Relaxed point defects in NaTl4In5Se10 (R-3m)

Each is one defect in a periodic cell, named by the atoms that it adds and removes. Nearby atoms may have rearranged, and its site needn't be the most stable one. Unless it was free, the lattice is the bulk crystal's, which may come from another functional.

In in place of one Na atom (In81Na15Se160Tl64, charge +2), loosely relaxed in r2SCAN+rVV10:
320
Lattice="-16.0401 0 0 -8.02 -13.8911 0 -8.02 4.6304 37.4284" pbc="T T T"
Na -12.093 -13.889 -0.001
Na -22.026 -10.371 0.001
Na -18.033 -10.418 0
Na -10.055 -10.367 -0.001
Na -16.033 -6.961 -0.003
Na -12.03 -6.946 0.001
Na -8.027 -6.932 0.003
Na -4.01 -6.946 0.001
Na -14.004 -3.523 0.002
Na -10.009 -3.482 0.006
Na -6.034 -3.474 0.005
Na -2.037 -3.519 -0.002
Na -11.969 -0.002 0.001
Na -8.02 -0.001 0.001
In -0.001 -0.001 -0.001
Se -8.016 -11.673 1.724
Se -14.112 -1.106 1.728
Se -1.918 -1.104 1.728
Se -20.036 -11.566 1.87
Se -16.036 -11.574 1.901
Se -12.038 -11.564 1.864
Se -18.041 -8.1 1.898
Se -14.03 -8.102 1.896
Se -10.01 -8.097 1.893
Se -6.022 -8.096 1.894
Se -16.036 -4.638 1.867
Se -12.016 -4.62 1.894
Se -8.015 -4.627 1.911
Se -4.015 -4.618 1.896
Se -10.021 -1.165 1.897
Se -6.008 -1.164 1.9
In -22.049 -12.731 3.367
In -18.046 -12.73 3.433
In -14.034 -12.729 3.435
In -10.032 -12.731 3.361
In -20.045 -9.262 3.436
In -12.035 -9.264 3.431
In -18.041 -5.791 3.435
In -14.04 -5.793 3.43
In -16.04 -2.32 3.365
In -16.041 -9.26 3.451
In -8.021 -9.156 3.475
In -10.023 -5.787 3.453
In -6.021 -5.786 3.452
In -11.944 -2.365 3.472
In -4.103 -2.369 3.482
In -8.021 -2.32 3.456
Se -16.042 0.001 4.843
Se -22.102 -10.436 4.884
Se -9.986 -10.438 4.881
Se -18.05 -3.428 4.887
Se -14.033 -3.433 4.884
Se -12.068 -0.031 4.886
Se -3.974 -0.029 4.886
Se -18.059 -10.427 4.97
Se -14.029 -10.425 4.968
Se -20.059 -6.945 4.958
Se -16.043 -6.936 4.967
Se -12.032 -6.947 4.955
Se -8.026 -6.916 5.001
Se -10.005 -3.491 5
Se -6.045 -3.489 5.005
Se -8.024 -0.006 4.96
Tl -12.006 -11.584 7.25
Tl -24.062 -11.594 7.254
Tl -20.071 -11.584 7.253
Tl -16.039 -11.568 7.267
Tl -22.047 -8.124 7.263
Tl -18.042 -8.101 7.265
Tl -14.037 -8.101 7.269
Tl -10.035 -8.125 7.258
Tl -20.021 -4.621 7.263
Tl -16.036 -4.603 7.255
Tl -12.056 -4.625 7.263
Tl -8.021 -4.624 7.312
Tl -18.022 -1.14 7.255
Tl -14.053 -1.144 7.251
Tl -10.042 -1.131 7.263
Tl -5.995 -1.131 7.259
Se -24.061 -9.266 9.523
Se -20.047 -9.27 9.529
Se -16.038 -9.253 9.54
Se -12.032 -9.268 9.533
Se -22.04 -5.789 9.502
Se -18.029 -5.778 9.531
Se -14.049 -5.779 9.533
Se -10.038 -5.791 9.506
Se -20.037 -2.301 9.522
Se -16.039 -2.307 9.543
Se -12.041 -2.304 9.523
Se -8.017 -2.291 9.504
Se -18.041 1.162 9.543
Se -14.039 1.161 9.542
Se -10.037 1.175 9.524
Se -6.002 1.174 9.529
In -8.022 -6.946 11.049
In -10.032 -3.468 11.047
In -6.012 -3.467 11.047
In -22.06 -10.417 11.073
In -18.046 -10.417 11.074
In -14.039 -10.415 11.075
In -10.027 -10.418 11.077
In -20.051 -6.942 11.058
In -16.042 -6.944 11.078
In -12.036 -6.943 11.062
In -18.046 -3.469 11.074
In -14.039 -3.469 11.077
In -16.044 0.004 11.085
In -12.033 0.004 11.073
In -8.024 0.009 11.055
In -4.01 0.005 11.076
Se -24.066 -11.574 12.598
Se -20.057 -11.575 12.593
Se -16.046 -11.584 12.587
Se -12.036 -11.575 12.598
Se -22.062 -8.097 12.574
Se -18.059 -8.101 12.586
Se -14.035 -8.101 12.591
Se -10.029 -8.096 12.575
Se -20.063 -4.63 12.575
Se -16.046 -4.63 12.598
Se -12.029 -4.629 12.578
Se -8.025 -4.628 12.55
Se -18.053 -1.159 12.597
Se -14.038 -1.158 12.596
Se -10.027 -1.163 12.572
Se -6.026 -1.162 12.572
Tl -24.061 -9.254 14.897
Tl -20.06 -9.258 14.897
Tl -16.042 -9.26 14.893
Tl -12.025 -9.257 14.898
Tl -22.061 -5.783 14.892
Tl -18.053 -5.779 14.896
Tl -14.032 -5.779 14.897
Tl -10.02 -5.781 14.895
Tl -20.056 -2.314 14.896
Tl -16.043 -2.309 14.903
Tl -12.028 -2.313 14.897
Tl -8.022 -2.318 14.893
Tl -18.045 1.159 14.903
Tl -14.041 1.159 14.904
Tl -10.03 1.152 14.896
Tl -6.015 1.152 14.897
Se -26.06 -10.417 17.19
Se -22.057 -10.417 17.19
Se -18.047 -10.417 17.175
Se -14.028 -10.418 17.176
Se -24.058 -6.941 17.185
Se -20.052 -6.941 17.181
Se -16.039 -6.939 17.172
Se -12.023 -6.94 17.181
Se -22.055 -3.471 17.185
Se -18.043 -3.465 17.191
Se -14.034 -3.464 17.188
Se -10.023 -3.47 17.184
Se -20.046 0.001 17.19
Se -16.039 0.003 17.2
Se -12.032 0.002 17.191
Se -8.018 -0.001 17.182
In -16.042 -11.576 18.703
In -22.056 -8.103 18.714
In -18.044 -8.104 18.702
In -14.037 -8.103 18.702
In -10.025 -8.103 18.713
In -20.052 -4.631 18.713
In -16.04 -4.631 18.713
In -12.032 -4.63 18.712
In -8.021 -4.631 18.714
In -18.048 -1.157 18.724
In -14.037 -1.158 18.724
In -10.027 -1.158 18.713
In -6.017 -1.16 18.714
In -16.042 2.315 18.723
In -12.031 2.316 18.714
In -4.01 2.314 18.714
Se -24.064 -9.26 20.247
Se -20.051 -9.262 20.236
Se -16.044 -9.265 20.228
Se -12.038 -9.262 20.236
Se -22.059 -5.792 20.242
Se -18.049 -5.796 20.235
Se -14.038 -5.795 20.236
Se -10.03 -5.79 20.241
Se -20.059 -2.323 20.247
Se -12.03 -2.321 20.246
Se -8.025 -2.319 20.241
Se -10.026 1.155 20.237
Se -6.024 1.155 20.237
Se -16.045 -2.322 20.251
Se -18.052 1.156 20.254
Se -14.036 1.156 20.25
Tl -26.069 -10.413 22.529
Tl -22.052 -10.413 22.529
Tl -18.041 -10.419 22.522
Tl -14.039 -10.419 22.523
Tl -16.039 -6.951 22.522
Tl -24.062 -6.942 22.532
Tl -20.054 -6.948 22.529
Tl -12.027 -6.946 22.53
Tl -22.063 -3.479 22.532
Tl -18.05 -3.483 22.53
Tl -14.03 -3.481 22.529
Tl -10.022 -3.478 22.534
Tl -20.058 -0.004 22.528
Tl -16.039 -0.002 22.532
Tl -12.023 -0.004 22.529
Tl -8.022 -0.007 22.53
Se -18.043 -8.102 24.831
Se -14.028 -8.101 24.834
Se -20.053 -4.631 24.85
Se -16.037 -4.631 24.827
Se -18.045 -1.16 24.839
Se -14.024 -1.16 24.841
Se -20.047 2.314 24.827
Se -16.035 2.322 24.842
Se -12.025 2.315 24.832
Se -8.016 2.311 24.831
Se -26.058 -8.098 24.853
Se -22.055 -8.098 24.854
Se -24.057 -4.632 24.877
Se -12.019 -4.631 24.855
Se -22.054 -1.164 24.852
Se -10.02 -1.165 24.856
In -16.039 -9.265 26.343
In -16.038 -2.32 26.35
In -28.069 -9.268 26.351
In -24.06 -9.268 26.37
In -20.048 -9.265 26.353
In -26.069 -5.795 26.38
In -22.051 -5.793 26.378
In -18.043 -5.791 26.351
In -14.037 -5.789 26.354
In -24.059 -2.315 26.38
In -20.047 -2.318 26.366
In -12.033 -2.317 26.372
In -22.053 1.156 26.351
In -18.047 1.156 26.352
In -14.034 1.155 26.352
In -10.024 1.156 26.354
Se -26.077 -10.435 27.9
Se -22.046 -10.435 27.901
Se -18.044 -10.422 27.887
Se -14.041 -10.423 27.885
Se -24.063 -6.97 27.924
Se -20.041 -6.958 27.903
Se -16.043 -6.955 27.885
Se -12.047 -6.96 27.904
Se -22.044 -3.472 27.923
Se -18.035 -3.482 27.895
Se -14.052 -3.482 27.9
Se -10.043 -3.472 27.926
Se -20.05 0.005 27.897
Se -16.045 -0.007 27.885
Se -12.035 0.009 27.902
Se -8.021 0.006 27.904
Tl -24.061 -4.637 30.116
Tl -26.087 -8.13 30.169
Tl -22.042 -8.13 30.165
Tl -18.029 -8.117 30.175
Tl -14.06 -8.121 30.174
Tl -16.046 -4.657 30.173
Tl -20.027 -4.638 30.164
Tl -12.063 -4.639 30.165
Tl -18.045 -1.161 30.159
Tl -14.04 -1.161 30.163
Tl -22.047 -1.138 30.168
Tl -10.036 -1.137 30.166
Tl -20.074 2.322 30.177
Tl -16.043 2.307 30.161
Tl -12.012 2.326 30.174
Tl -8.02 2.332 30.174
Se -26.037 -5.771 32.425
Se -22.075 -5.77 32.43
Se -24.055 -2.348 32.427
Se -24.057 -9.256 32.47
Se -28.107 -9.234 32.543
Se -20.013 -9.23 32.544
Se -18.048 -5.829 32.547
Se -14.032 -5.833 32.546
Se -20.05 -2.317 32.475
Se -16.038 -2.326 32.462
Se -12.023 -2.317 32.471
Se -22.094 1.175 32.549
Se -18.051 1.163 32.462
Se -14.022 1.165 32.459
Se -9.98 1.176 32.548
Se -16.039 -9.264 32.586
In -27.978 -6.894 33.948
In -24.06 -6.942 33.973
In -20.137 -6.896 33.958
In -26.06 -3.474 33.977
In -22.06 -3.474 33.978
In -18.04 -3.469 34
In -14.04 -3.469 33.996
In -24.059 -0.107 33.954
In -20.045 0 33.998
In -16.039 -0.002 33.98
In -12.037 -0.001 33.995
In -18.047 3.467 33.994
In -14.035 3.468 33.996
In -16.042 -6.944 34.066
In -22.049 3.469 34.066
In -10.032 3.472 34.065
Se -26.072 -8.097 35.532
Se -22.061 -8.096 35.534
Se -28.066 -4.643 35.534
Se -24.068 -4.636 35.519
Se -20.065 -4.643 35.536
Se -26.058 -1.165 35.537
Se -22.069 -1.165 35.538
Se -18.051 -1.16 35.535
Se -14.04 -1.16 35.535
Se -16.046 2.313 35.529
Se -16.044 -4.624 35.562
Se -20.042 2.303 35.565
Se -12.047 2.304 35.561
Se -30.161 -8.157 35.701
Se -17.969 -8.155 35.704
Se -24.064 2.408 35.704
Na -22.073 -5.78 37.424
